Relaxed structures from a DFT study of an adlayer of Al(CH3) on Al/Ir-terminated IrAl(110)

They can include metastable forms and reference structures, such as a clean host or a free molecule. Learned potentials proposed many of the starting structures, and made any amorphous part.

A slab (43 Al, 11 C, 33 H and 32 Ir atoms), relaxed in rev-vdW-DF2 with the first 32 atoms held:
119
Lattice="10.4141 0 0 -3.4714 9.8185 0 0 0 25" pbc="T T F"
Ir 0.868 1.227 6
Al 3.471 1.227 6
Ir 6.075 1.227 6
Al 8.678 1.227 6
Al 0 3.682 6
Ir 2.603 3.682 6
Al 5.207 3.682 6
Ir 7.81 3.682 6
Ir -0.868 6.136 6
Al 1.736 6.136 6
Ir 4.339 6.136 6
Al 6.943 6.136 6
Al -1.736 8.591 6
Ir 0.868 8.591 6
Al 3.471 8.591 6
Ir 6.075 8.591 6
Al 0 0 8.126
Ir 2.603 0 8.126
Al 5.207 0 8.126
Ir 7.81 0 8.126
Ir -0.868 2.455 8.126
Al 1.736 2.455 8.126
Ir 4.339 2.455 8.126
Al 6.943 2.455 8.126
Al -1.736 4.909 8.126
Ir 0.868 4.909 8.126
Al 3.471 4.909 8.126
Ir 6.075 4.909 8.126
Ir -2.603 7.364 8.126
Al 0 7.364 8.126
Ir 2.603 7.364 8.126
Al 5.207 7.364 8.126
Ir 0.854 1.243 10.207
Ir -0.879 6.174 10.201
Al -1.741 8.603 10.248
Ir 6.073 1.237 10.251
Al 3.462 1.267 10.28
Al 8.691 1.266 10.332
Al -0.018 3.71 10.274
Ir 2.562 3.683 10.255
Al 5.137 3.669 10.311
Ir 7.781 3.675 10.273
Al 1.699 6.125 10.305
Ir 4.329 6.14 10.27
Al 6.908 6.139 10.253
Ir 0.879 8.61 10.251
Al 3.489 8.62 10.277
Ir 6.078 8.603 10.261
Al -1.643 4.944 12.187
Al 5.146 0.073 12.309
Al 6.78 2.408 12.347
Al 1.392 2.499 12.345
Al 0.057 7.326 12.343
Ir 2.502 0.013 12.389
Al 10.374 0.097 12.353
Al 3.249 5.024 12.365
Ir 2.623 7.447 12.445
Al 5.162 7.425 12.398
Ir 5.998 4.888 12.53
Ir 7.795 7.325 12.464
Ir 7.886 0.048 12.558
Ir 3.934 2.604 12.749
Ir 9.213 2.583 13.121
Ir 0.657 4.795 13.482
Al 3.946 0.736 14.447
Al 7.635 3.969 14.431
Al -1.707 8.652 14.396
Al 2.895 9.104 14.393
Al 6.636 6.372 14.478
Al 2.439 3.501 14.631
Al 5.07 3.733 14.555
Al -1.166 6.071 14.581
Al 1.901 6.494 14.644
Al 8.727 0.886 14.818
H 0.51 0.797 15.123
H 6.492 9.065 15.258
Al -0.169 3.497 15.351
C -2.983 9.589 15.521
C 6.464 3.115 16.015
H 5.897 2.176 16.142
C 3.889 4.27 16.145
H 7.494 2.759 16.172
C -1.105 7.392 16.176
H 4.521 5.141 16.347
C 5.942 6.826 16.299
H 4.858 7 16.287
H 2.465 2.249 16.381
C 1.481 2.729 16.424
H 2.906 4.686 16.372
H -0.494 8.261 16.441
C 3.077 9.142 16.372
C 3.72 0.608 16.464
H -0.555 6.557 16.635
H -2.9 9.604 16.613
H 6.541 0.35 16.746
H 0.869 1.882 16.749
C 1.887 6.483 16.674
H -2.054 7.454 16.718
H 6.393 7.72 16.743
H 2.692 0.474 16.821
H 2.232 8.65 16.837
H 3.972 8.643 16.753
H 0.818 9.569 16.825
C 8.784 1.004 16.867
H 4.083 3.525 16.928
H 6.268 3.764 16.879
H 4.145 1.47 17.005
H 1.475 5.526 17.028
H 6.154 6.003 17
C -0.992 4.139 17.114
H 8.458 4.664 17.11
H 2.869 6.619 17.144
H 1.233 7.249 17.102
H 9.696 1.498 17.211
H 5.382 9.792 17.236
H 1.535 3.438 17.261
H 7.958 1.471 17.416
H -0.263 4.837 17.56
H -1.075 3.308 17.828

A slab (43 Al, 11 C, 33 H and 32 Ir atoms), relaxed in rev-vdW-DF2 with the first 32 atoms held:
119
Lattice="10.4141 0 0 -3.4714 9.8185 0 0 0 25" pbc="T T F"
Ir 0.868 1.227 6
Al 3.471 1.227 6
Ir 6.075 1.227 6
Al 8.678 1.227 6
Al 0 3.682 6
Ir 2.603 3.682 6
Al 5.207 3.682 6
Ir 7.81 3.682 6
Ir -0.868 6.136 6
Al 1.736 6.136 6
Ir 4.339 6.136 6
Al 6.943 6.136 6
Al -1.736 8.591 6
Ir 0.868 8.591 6
Al 3.471 8.591 6
Ir 6.075 8.591 6
Al 0 0 8.126
Ir 2.603 0 8.126
Al 5.207 0 8.126
Ir 7.81 0 8.126
Ir -0.868 2.455 8.126
Al 1.736 2.455 8.126
Ir 4.339 2.455 8.126
Al 6.943 2.455 8.126
Al -1.736 4.909 8.126
Ir 0.868 4.909 8.126
Al 3.471 4.909 8.126
Ir 6.075 4.909 8.126
Ir -2.603 7.364 8.126
Al 0 7.364 8.126
Ir 2.603 7.364 8.126
Al 5.207 7.364 8.126
Ir 0.854 1.243 10.207
Ir -0.88 6.173 10.2
Al -1.741 8.603 10.248
Ir 6.073 1.237 10.251
Al 3.462 1.267 10.28
Al 8.691 1.266 10.332
Al -0.018 3.71 10.274
Ir 2.562 3.683 10.255
Al 5.138 3.669 10.311
Ir 7.781 3.675 10.273
Al 1.699 6.124 10.305
Ir 4.329 6.139 10.27
Al 6.908 6.139 10.253
Ir 0.879 8.61 10.252
Al 3.489 8.619 10.277
Ir 6.078 8.603 10.26
Al -1.642 4.944 12.187
Al 5.145 0.072 12.309
Al 6.78 2.408 12.346
Al 1.392 2.499 12.345
Al 0.057 7.326 12.343
Ir 2.502 0.013 12.39
Al 10.374 0.097 12.353
Al 3.25 5.024 12.366
Ir 2.623 7.446 12.446
Al 5.162 7.425 12.398
Ir 5.997 4.887 12.532
Ir 7.795 7.324 12.465
Ir 7.885 0.048 12.557
Ir 3.934 2.602 12.751
Ir 9.213 2.583 13.118
Ir 0.659 4.797 13.48
Al 3.945 0.735 14.448
Al 7.635 3.968 14.43
Al -1.708 8.651 14.397
Al 2.895 9.104 14.393
Al 6.635 6.371 14.478
Al 2.439 3.502 14.63
Al 5.069 3.732 14.557
Al -1.165 6.07 14.581
Al 1.902 6.494 14.646
Al 8.726 0.888 14.818
H 0.506 0.793 15.123
Al -0.168 3.498 15.348
H 6.491 9.062 15.258
C -2.985 9.586 15.522
C 6.465 3.114 16.015
H 5.902 2.172 16.141
C 3.889 4.264 16.149
H 7.497 2.761 16.171
C -1.104 7.393 16.176
C 5.94 6.824 16.298
H 4.855 6.996 16.285
H 2.46 2.241 16.37
C 1.477 2.724 16.419
H 2.905 4.678 16.377
H 4.519 5.135 16.358
H -0.495 8.263 16.442
C 3.08 9.139 16.371
C 3.721 0.606 16.465
H -0.55 6.558 16.632
H -2.901 9.602 16.613
H 6.543 0.347 16.746
H 0.864 1.878 16.743
C 1.89 6.481 16.676
H -2.051 7.449 16.721
H 6.389 7.719 16.742
H 3.975 8.64 16.75
H 2.694 0.47 16.823
H 2.236 8.646 16.838
H 0.822 9.569 16.826
C 8.784 1.006 16.867
H 4.082 3.514 16.928
H 6.269 3.761 16.88
H 4.144 1.468 17.007
H 1.477 5.524 17.028
H 6.152 6.002 17
C -0.995 4.145 17.108
H 8.46 4.68 17.103
H 2.872 6.615 17.146
H 1.236 7.246 17.105
H 9.695 1.5 17.211
H 5.383 9.794 17.235
H 1.536 3.429 17.259
H 7.956 1.471 17.414
H -0.261 4.833 17.557
H -1.091 3.312 17.818

A slab (43 Al, 11 C, 33 H and 32 Ir atoms), relaxed in rev-vdW-DF2 with the first 32 atoms held:
119
Lattice="10.4141 0 0 -3.4714 9.8185 0 0 0 25" pbc="T T F"
Ir 0.868 1.227 6
Al 3.471 1.227 6
Ir 6.075 1.227 6
Al 8.678 1.227 6
Al 0 3.682 6
Ir 2.603 3.682 6
Al 5.207 3.682 6
Ir 7.81 3.682 6
Ir -0.868 6.136 6
Al 1.736 6.136 6
Ir 4.339 6.136 6
Al 6.943 6.136 6
Al -1.736 8.591 6
Ir 0.868 8.591 6
Al 3.471 8.591 6
Ir 6.075 8.591 6
Al 0 0 8.126
Ir 2.603 0 8.126
Al 5.207 0 8.126
Ir 7.81 0 8.126
Ir -0.868 2.455 8.126
Al 1.736 2.455 8.126
Ir 4.339 2.455 8.126
Al 6.943 2.455 8.126
Al -1.736 4.909 8.126
Ir 0.868 4.909 8.126
Al 3.471 4.909 8.126
Ir 6.075 4.909 8.126
Ir -2.603 7.364 8.126
Al 0 7.364 8.126
Ir 2.603 7.364 8.126
Al 5.207 7.364 8.126
Ir 0.86 1.241 10.216
Ir 6.064 1.251 10.244
Ir -0.892 6.179 10.198
Ir 0.858 8.615 10.231
Al 3.46 1.261 10.281
Al 8.696 1.28 10.315
Al -0.017 3.71 10.284
Ir 2.573 3.671 10.26
Al 5.144 3.679 10.318
Ir 7.776 3.686 10.287
Al 1.687 6.106 10.299
Ir 4.336 6.127 10.264
Al 6.906 6.146 10.267
Al -1.742 8.613 10.27
Al 3.487 8.614 10.251
Ir 6.088 8.597 10.256
Al -1.625 4.968 12.193
Al 5.158 0.041 12.287
Al 1.417 2.503 12.344
Al 0.047 7.335 12.333
Ir 2.526 0.031 12.443
Al 10.369 0.095 12.353
Al 6.741 2.414 12.362
Al 3.244 5 12.378
Ir 2.596 7.415 12.356
Al 5.145 7.424 12.408
Ir 7.865 0.05 12.453
Ir 7.797 7.34 12.512
Ir 5.987 4.929 12.585
Ir 3.999 2.568 12.773
Ir 9.186 2.601 13.067
Ir 0.69 4.768 13.5
Al 2.964 8.991 14.327
Al 7.65 3.985 14.424
Al 4.114 0.691 14.521
Al -1.73 8.712 14.451
Al 5.059 3.755 14.592
Al -1.136 6.094 14.582
Al 6.667 6.379 14.565
Al 1.842 6.532 14.626
Al 8.562 0.928 14.716
Al 2.442 3.437 14.66
H 0.353 0.82 15.093
Al -0.158 3.461 15.326
H 6.456 9.054 15.298
C -3.062 9.64 15.55
H 4.05 7.108 15.611
C 3.991 8.181 15.833
H 5.026 8.512 15.785
C 6.431 3.292 16.087
C 3.779 4.318 16.144
C -0.996 7.505 16.134
H 4.403 5.216 16.242
H 2.323 1.782 16.309
H 5.923 2.351 16.343
H 7.478 3.01 16.27
H -0.184 8.213 16.316
C 1.525 2.533 16.369
H 2.788 4.731 16.361
C 4.106 0.637 16.571
H -0.647 6.592 16.645
C 6.456 6.594 16.581
H -2.994 9.721 16.641
C 8.225 0.946 16.717
H 0.672 1.91 16.666
C 1.802 6.693 16.661
H -1.867 7.805 16.721
H 4.951 0.002 16.882
H 6.215 4.035 16.864
H 6.566 7.635 16.907
H 3.673 8.311 16.871
H 3.206 0.219 17.046
H 7.165 0.796 16.965
H 4.266 1.617 17.047
H 4.017 3.646 16.979
H 5.503 6.267 17.012
H 1.507 7.688 17.019
H 1.088 5.973 17.078
H 7.25 6.014 17.073
H 2.764 6.486 17.136
H 8.777 0.124 17.186
H 8.545 1.859 17.226
H 1.734 3.181 17.23
C -0.822 4.031 17.164
H 8.6 4.486 17.274
H -0.098 4.772 17.539
H -0.761 3.198 17.881

A slab (44 Al, 12 C, 36 H and 32 Ir atoms), relaxed in rev-vdW-DF2 with the first 32 atoms held:
124
Lattice="10.4141 0 0 -3.4714 9.8185 0 0 0 25" pbc="T T F"
Ir 0.868 1.227 6
Al 3.471 1.227 6
Ir 6.075 1.227 6
Al 8.678 1.227 6
Al 0 3.682 6
Ir 2.603 3.682 6
Al 5.207 3.682 6
Ir 7.81 3.682 6
Ir -0.868 6.136 6
Al 1.736 6.136 6
Ir 4.339 6.136 6
Al 6.943 6.136 6
Al -1.736 8.591 6
Ir 0.868 8.591 6
Al 3.471 8.591 6
Ir 6.075 8.591 6
Al 0 0 8.126
Ir 2.603 0 8.126
Al 5.207 0 8.126
Ir 7.81 0 8.126
Ir -0.868 2.455 8.126
Al 1.736 2.455 8.126
Ir 4.339 2.455 8.126
Al 6.943 2.455 8.126
Al -1.736 4.909 8.126
Ir 0.868 4.909 8.126
Al 3.471 4.909 8.126
Ir 6.075 4.909 8.126
Ir -2.603 7.364 8.126
Al 0 7.364 8.126
Ir 2.603 7.364 8.126
Al 5.207 7.364 8.126
Ir 0.918 1.228 10.223
Ir 6.125 1.228 10.223
Ir 2.638 3.672 10.238
Ir 7.845 3.672 10.238
Ir 0.86 8.566 10.245
Ir 6.067 8.566 10.245
Al 3.516 1.224 10.305
Al 8.723 1.224 10.305
Al 0.022 3.649 10.301
Al 5.229 3.649 10.301
Ir -0.883 6.121 10.261
Al 1.744 6.123 10.297
Ir 4.324 6.121 10.261
Al 6.951 6.123 10.297
Al -1.714 8.566 10.286
Al 3.493 8.566 10.285
Al -3.362 9.77 12.158
Al 1.844 9.77 12.158
Al 1.943 2.46 12.332
Al 7.15 2.46 12.332
Al -0.038 7.236 12.342
Al 5.169 7.236 12.342
Al -1.666 4.838 12.355
Al 3.541 4.838 12.355
Ir 0.942 4.856 12.481
Ir 6.149 4.856 12.481
Ir 2.548 7.392 12.719
Ir 7.755 7.392 12.72
Ir -0.612 2.291 12.77
Ir 4.595 2.291 12.77
Ir -0.741 9.738 12.859
Ir 4.466 9.738 12.858
Al 0.916 0.997 14.401
Al 6.122 0.997 14.401
Al 1.046 8.689 14.397
Al 6.253 8.69 14.397
Al -0.429 4.197 14.512
Al 4.778 4.198 14.513
Al 2.318 5.49 14.511
Al 7.525 5.49 14.511
Al -1.572 8.295 14.84
Al 3.635 8.295 14.84
Al 3.513 1.394 14.865
Al 8.719 1.395 14.864
H 0.784 2.614 15.716
H 5.99 2.614 15.716
H 2.396 3.088 15.699
H 7.602 3.088 15.699
H -0.467 6.602 15.685
H 4.741 6.602 15.685
H 1.147 7.069 15.705
H 6.354 7.069 15.705
C 1.785 2.173 15.805
C 6.991 2.173 15.805
C 0.147 7.515 15.787
C 5.355 7.515 15.787
C 2.265 5.53 16.55
C 7.472 5.529 16.55
C -0.368 4.165 16.55
C 4.839 4.165 16.55
C 4.128 1.04 16.783
C 9.335 1.041 16.782
H 1.845 1.829 16.84
H 7.052 1.829 16.84
H 0.088 7.86 16.821
H 5.295 7.861 16.821
C -2.195 8.63 16.763
C 3.012 8.629 16.762
H -1.201 3.575 16.938
H 4.006 3.575 16.939
H 2.409 4.519 16.937
H 7.617 4.519 16.937
H -0.509 5.174 16.943
H 4.698 5.174 16.943
H -2.105 6.117 16.931
H 3.102 6.117 16.931
H -0.015 0.974 17.005
H 5.192 0.974 17.006
H 0.532 3.783 17.033
H 5.739 3.784 17.033
H 1.37 5.909 17.043
H 6.577 5.908 17.043
H 1.949 8.692 16.989
H 7.155 8.692 16.99
H 3.687 0.087 17.106
H 8.894 0.087 17.105
H -1.761 9.589 17.077
H 3.447 9.588 17.076
H 3.715 1.811 17.449
H 8.921 1.811 17.448
H -1.774 7.867 17.433
H 3.433 7.866 17.432

A slab (44 Al, 12 C, 36 H and 32 Ir atoms), relaxed in rev-vdW-DF2 with the first 32 atoms held:
124
Lattice="10.4141 0 0 -3.4714 9.8185 0 0 0 25" pbc="T T F"
Ir 0.868 1.227 6
Al 3.471 1.227 6
Ir 6.075 1.227 6
Al 8.678 1.227 6
Al 0 3.682 6
Ir 2.603 3.682 6
Al 5.207 3.682 6
Ir 7.81 3.682 6
Ir -0.868 6.136 6
Al 1.736 6.136 6
Ir 4.339 6.136 6
Al 6.943 6.136 6
Al -1.736 8.591 6
Ir 0.868 8.591 6
Al 3.471 8.591 6
Ir 6.075 8.591 6
Al 0 0 8.126
Ir 2.603 0 8.126
Al 5.207 0 8.126
Ir 7.81 0 8.126
Ir -0.868 2.455 8.126
Al 1.736 2.455 8.126
Ir 4.339 2.455 8.126
Al 6.943 2.455 8.126
Al -1.736 4.909 8.126
Ir 0.868 4.909 8.126
Al 3.471 4.909 8.126
Ir 6.075 4.909 8.126
Ir -2.603 7.364 8.126
Al 0 7.364 8.126
Ir 2.603 7.364 8.126
Al 5.207 7.364 8.126
Ir 0.907 1.21 10.233
Ir 6.114 1.21 10.233
Ir -0.86 6.104 10.248
Ir 4.347 6.104 10.248
Ir 0.925 8.585 10.218
Ir 6.133 8.585 10.218
Al 3.502 1.181 10.305
Al 8.709 1.181 10.305
Al 0.022 3.658 10.3
Ir 2.599 3.658 10.265
Al 5.229 3.658 10.3
Ir 7.806 3.658 10.264
Al 1.778 6.104 10.284
Al 6.985 6.104 10.284
Al -1.677 8.578 10.311
Al 3.53 8.578 10.311
Al 0.162 7.29 12.16
Al 5.369 7.29 12.16
Al 3.48 4.754 12.345
Al 8.687 4.753 12.345
Al -3.222 9.791 12.333
Al 1.985 9.791 12.333
Al 1.843 2.35 12.356
Al 7.051 2.349 12.356
Ir -0.753 2.373 12.487
Ir 4.454 2.374 12.487
Ir 0.867 4.904 12.722
Ir 6.074 4.904 12.721
Ir -0.562 9.619 12.79
Ir 4.645 9.619 12.79
Ir -2.414 7.245 12.873
Ir 2.793 7.245 12.873
Al -0.629 6.2 14.401
Al 4.578 6.199 14.402
Al 0.977 8.324 14.409
Al 6.184 8.324 14.409
Al 3.088 1.704 14.517
Al 8.295 1.704 14.517
Al 0.622 3.001 14.514
Al 5.83 3.001 14.514
Al 1.958 5.805 14.85
Al 7.165 5.804 14.85
Al -1.636 8.718 14.883
Al 3.571 8.718 14.884
H 4.312 0.115 15.732
H 9.518 0.115 15.732
H 0.715 0.593 15.716
H 5.923 0.593 15.718
H 3.072 4.107 15.689
H 8.284 4.106 15.691
H -0.52 4.588 15.715
H 4.684 4.583 15.711
C -1.524 5.025 15.793
C 3.681 5.023 15.792
C 1.842 9.495 15.821
C 7.049 9.495 15.821
C 3.154 1.675 16.555
C 8.361 1.674 16.555
C 0.581 3.034 16.553
C 5.788 3.034 16.553
H -1.587 5.369 16.828
H 3.621 5.365 16.828
C 1.34 6.128 16.777
C 6.546 6.127 16.775
C -1.019 8.36 16.8
C 4.189 8.359 16.8
H 2.329 1.077 16.947
H 7.536 1.075 16.946
H 0.733 2.025 16.94
H 5.94 2.025 16.94
H 1.415 3.627 16.93
H 6.623 3.627 16.93
H 1.904 9.148 16.855
H 7.111 9.149 16.855
H 4.06 1.298 17.029
H 9.267 1.297 17.029
H 3.009 2.681 16.953
H 8.215 2.68 16.953
H -0.315 3.408 17.05
H 0.278 6.191 17.007
H 5.483 6.189 17.005
H 0.046 8.292 17.02
H 5.254 8.293 17.02
H 4.893 3.409 17.05
H 1.777 7.087 17.089
H 6.981 7.087 17.087
H -1.46 7.408 17.124
H 3.75 7.406 17.124
H 1.765 5.365 17.444
H 6.971 5.365 17.444
H -1.429 9.131 17.468
H 3.778 9.129 17.469

A slab (44 Al, 12 C, 36 H and 32 Ir atoms), relaxed in rev-vdW-DF2 with the first 32 atoms held:
124
Lattice="10.4141 0 0 -3.4714 9.8185 0 0 0 25" pbc="T T F"
Ir 0.868 1.227 6
Al 3.471 1.227 6
Ir 6.075 1.227 6
Al 8.678 1.227 6
Al 0 3.682 6
Ir 2.603 3.682 6
Al 5.207 3.682 6
Ir 7.81 3.682 6
Ir -0.868 6.136 6
Al 1.736 6.136 6
Ir 4.339 6.136 6
Al 6.943 6.136 6
Al -1.736 8.591 6
Ir 0.868 8.591 6
Al 3.471 8.591 6
Ir 6.075 8.591 6
Al 0 0 8.126
Ir 2.603 0 8.126
Al 5.207 0 8.126
Ir 7.81 0 8.126
Ir -0.868 2.455 8.126
Al 1.736 2.455 8.126
Ir 4.339 2.455 8.126
Al 6.943 2.455 8.126
Al -1.736 4.909 8.126
Ir 0.868 4.909 8.126
Al 3.471 4.909 8.126
Ir 6.075 4.909 8.126
Ir -2.603 7.364 8.126
Al 0 7.364 8.126
Ir 2.603 7.364 8.126
Al 5.207 7.364 8.126
Ir 0.908 1.235 10.243
Ir 6.115 1.235 10.243
Ir 2.634 3.688 10.241
Ir 7.841 3.688 10.241
Ir -0.899 6.131 10.241
Ir 4.308 6.131 10.241
Ir 0.827 8.583 10.243
Ir 6.034 8.583 10.243
Al 3.493 1.243 10.287
Al 8.7 1.243 10.287
Al 0.013 3.674 10.294
Al 5.221 3.674 10.293
Al 1.722 6.145 10.294
Al 6.929 6.145 10.294
Al -1.758 8.576 10.287
Al 3.449 8.576 10.287
Al -0.001 0 12.176
Al 5.207 0 12.176
Al 1.879 2.537 12.314
Al 7.086 2.537 12.315
Al -0.144 7.282 12.315
Al 5.063 7.282 12.315
Al -1.736 4.91 12.355
Al 3.471 4.91 12.355
Ir 0.867 4.91 12.473
Ir 6.074 4.909 12.473
Ir -0.692 2.369 12.691
Ir 4.515 2.369 12.691
Ir 2.427 7.45 12.692
Ir 7.633 7.45 12.692
Ir 2.603 0 12.779
Ir 7.81 0 12.78
Al 0.822 1.144 14.382
Al 6.029 1.144 14.383
Al 0.912 8.676 14.383
Al 6.119 8.675 14.383
Al -0.544 4.223 14.505
Al 4.662 4.223 14.505
Al 2.28 5.597 14.505
Al 7.486 5.596 14.505
Al 3.448 1.354 14.804
Al 8.655 1.353 14.805
Al -1.714 8.466 14.805
Al 3.493 8.465 14.805
H 1.312 3.319 15.166
H 6.512 3.315 15.173
H 0.428 6.504 15.173
H 5.632 6.501 15.171
C 1.821 2.456 15.604
C 7.028 2.454 15.607
C -0.086 7.366 15.607
C 5.122 7.365 15.607
H 2.78 2.932 15.866
H 7.986 2.934 15.862
H -1.044 6.888 15.865
H 4.163 6.889 15.868
C -0.464 4.146 16.545
C 4.742 4.148 16.546
C 2.2 5.673 16.546
C 7.408 5.672 16.546
H 1.388 2.227 16.585
H 6.601 2.223 16.59
H 0.344 7.597 16.589
H 5.554 7.595 16.588
C 3.892 0.908 16.754
C 9.099 0.905 16.755
C -2.157 8.915 16.755
C 3.049 8.913 16.755
H 2.405 4.678 16.948
H 7.613 4.678 16.948
H -0.67 5.141 16.947
H 4.538 5.143 16.947
H 1.209 0.156 16.997
H 6.413 0.155 16.997
H -1.203 3.481 17.008
H 4.001 3.484 17.009
H 0.5 3.848 16.953
H 5.705 3.848 16.953
H 1.237 5.973 16.954
H 6.445 5.971 16.955
H 2.94 6.338 17.009
H 8.148 6.338 17.009
H 0.528 9.666 16.996
H 5.732 9.663 16.997
H -0.383 1.384 17.08
H 4.823 1.39 17.078
H 2.118 8.432 17.08
H 7.325 8.434 17.081
H 3.096 1.301 17.406
H 8.303 1.3 17.407
H -1.361 8.521 17.407
H 3.845 8.52 17.407

A slab (44 Al, 12 C, 36 H and 32 Ir atoms), relaxed in rev-vdW-DF2 with the first 32 atoms held:
124
Lattice="10.4141 0 0 -3.4714 9.8185 0 0 0 25" pbc="T T F"
Ir 0.868 1.227 6
Al 3.471 1.227 6
Ir 6.075 1.227 6
Al 8.678 1.227 6
Al 0 3.682 6
Ir 2.603 3.682 6
Al 5.207 3.682 6
Ir 7.81 3.682 6
Ir -0.868 6.136 6
Al 1.736 6.136 6
Ir 4.339 6.136 6
Al 6.943 6.136 6
Al -1.736 8.591 6
Ir 0.868 8.591 6
Al 3.471 8.591 6
Ir 6.075 8.591 6
Al 0 0 8.126
Ir 2.603 0 8.126
Al 5.207 0 8.126
Ir 7.81 0 8.126
Ir -0.868 2.455 8.126
Al 1.736 2.455 8.126
Ir 4.339 2.455 8.126
Al 6.943 2.455 8.126
Al -1.736 4.909 8.126
Ir 0.868 4.909 8.126
Al 3.471 4.909 8.126
Ir 6.075 4.909 8.126
Ir -2.603 7.364 8.126
Al 0 7.364 8.126
Ir 2.603 7.364 8.126
Al 5.207 7.364 8.126
Ir 6.042 1.252 10.245
Al 8.692 1.257 10.247
Ir 2.612 3.673 10.215
Al 5.212 3.678 10.239
Ir 7.84 3.715 10.231
Ir -0.861 6.119 10.239
Ir 0.827 8.599 10.25
Ir 6.051 8.578 10.246
Ir 0.887 1.203 10.272
Al 3.473 1.195 10.293
Al 0.011 3.674 10.279
Al 1.786 6.226 10.32
Ir 4.34 6.16 10.258
Al 6.921 6.152 10.255
Al -1.755 8.582 10.281
Al 3.467 8.597 10.3
Al 1.848 2.505 12.267
Al 7.067 2.624 12.294
Al 3.499 4.789 12.267
Al -0.142 7.315 12.338
Al 1.824 9.471 12.32
Al 6.827 9.727 12.303
Ir 7.811 0.278 12.393
Ir 5.977 4.921 12.439
Al 8.651 4.938 12.373
Ir 0.95 4.999 12.409
Ir 7.713 7.334 12.43
Ir 4.423 2.28 12.561
Ir -0.679 2.538 12.582
Al 4.908 7.451 12.584
Ir -0.901 9.752 12.781
Al 2.2 6.561 13.751
Al 6.131 1.125 14.29
Al 0.67 1.285 14.305
Al -0.17 4.178 14.439
Al 5.126 3.746 14.476
Al 6.985 5.959 14.493
Ir 3.223 8.536 14.512
Al 3.267 1.476 14.623
Al -2.718 8.525 14.68
Al 0.733 8.765 14.723
Al 8.769 0.228 14.771
H 7.553 2.978 15.363
H -0.862 6.843 15.446
C 6.583 2.564 15.648
H 3 4.77 15.629
Al 5.108 7.492 15.691
C 0.046 7.319 15.843
C 1.671 2.069 15.909
H 0.842 6.563 15.864
C 4.002 4.458 15.965
H 0.643 2.431 16.05
H 2.234 2.992 16.082
H 6.089 3.269 16.333
C 4.142 0.886 16.387
H 6.782 1.749 16.36
C -0.023 4.394 16.423
C 7.434 5.317 16.365
H 4.456 5.359 16.404
H 5.196 0.679 16.545
H 8.023 4.41 16.479
C 9.045 1.139 16.584
H 8.789 2.195 16.691
H 1.033 4.562 16.679
C -2.331 8.711 16.662
H 1.82 1.391 16.753
H 3.88 3.785 16.831
H -0.564 5.27 16.773
H 3.602 0.088 16.919
H 6.496 5.162 16.918
H 7.966 6.112 16.895
H -0.13 7.567 16.896
H -1.494 9.366 16.912
H 10.03 0.994 17.036
H 3.937 1.798 16.974
H -0.371 3.55 17.032
Al 2.913 8.286 17.085
H -3.22 9.133 17.139
H 8.345 0.584 17.23
H -2.128 7.76 17.158
C 5.228 7.35 17.737
H 2.345 5.753 17.765
H 6.319 7.327 17.864
H 6.514 0.999 18.244
H 4.836 6.426 18.181
C 2.212 6.765 18.172
H 1.145 6.882 18.423
H 4.905 8.185 18.382
C 2.833 9.761 18.463
H 1.807 9.721 18.872
H 2.759 6.804 19.129
H 3.497 9.478 19.299

A slab (32 Al and 32 Ir atoms), relaxed in rev-vdW-DF2 with the first 32 atoms held:
64
Lattice="10.4141 0 0 -3.4714 9.8185 0 0 0 25" pbc="T T F"
Ir 0.868 1.227 6
Al 3.471 1.227 6
Ir 6.075 1.227 6
Al 8.678 1.227 6
Al 0 3.682 6
Ir 2.603 3.682 6
Al 5.207 3.682 6
Ir 7.81 3.682 6
Ir -0.868 6.136 6
Al 1.736 6.136 6
Ir 4.339 6.136 6
Al 6.943 6.136 6
Al -1.736 8.591 6
Ir 0.868 8.591 6
Al 3.471 8.591 6
Ir 6.075 8.591 6
Al 0 0 8.126
Ir 2.603 0 8.126
Al 5.207 0 8.126
Ir 7.81 0 8.126
Ir -0.868 2.455 8.126
Al 1.736 2.455 8.126
Ir 4.339 2.455 8.126
Al 6.943 2.455 8.126
Al -1.736 4.909 8.126
Ir 0.868 4.909 8.126
Al 3.471 4.909 8.126
Ir 6.075 4.909 8.126
Ir -2.603 7.364 8.126
Al 0 7.364 8.126
Ir 2.603 7.364 8.126
Al 5.207 7.364 8.126
Ir 0.867 1.227 10.197
Ir 6.075 1.227 10.197
Ir 2.603 3.682 10.197
Ir 7.811 3.681 10.198
Ir -0.868 6.137 10.198
Ir 4.339 6.136 10.198
Ir 0.868 8.591 10.197
Ir 6.075 8.591 10.198
Al 3.471 1.228 10.277
Al 8.678 1.227 10.277
Al 0 3.682 10.276
Al 5.207 3.682 10.276
Al 1.736 6.137 10.277
Al 6.943 6.136 10.277
Al -1.736 8.591 10.276
Al 3.471 8.591 10.276
Ir -0.866 2.456 12.279
Ir 4.34 2.457 12.278
Ir 0.867 4.908 12.279
Ir 6.074 4.907 12.278
Ir -2.602 7.365 12.278
Ir 2.605 7.366 12.279
Ir -0.87 9.817 12.278
Ir 4.338 9.817 12.278
Al 5.205 0.002 12.523
Al 10.412 0 12.524
Al 1.737 2.454 12.524
Al 6.944 2.453 12.524
Al -1.736 4.91 12.524
Al 3.471 4.911 12.523
Al 0.001 7.363 12.524
Al 5.209 7.363 12.524
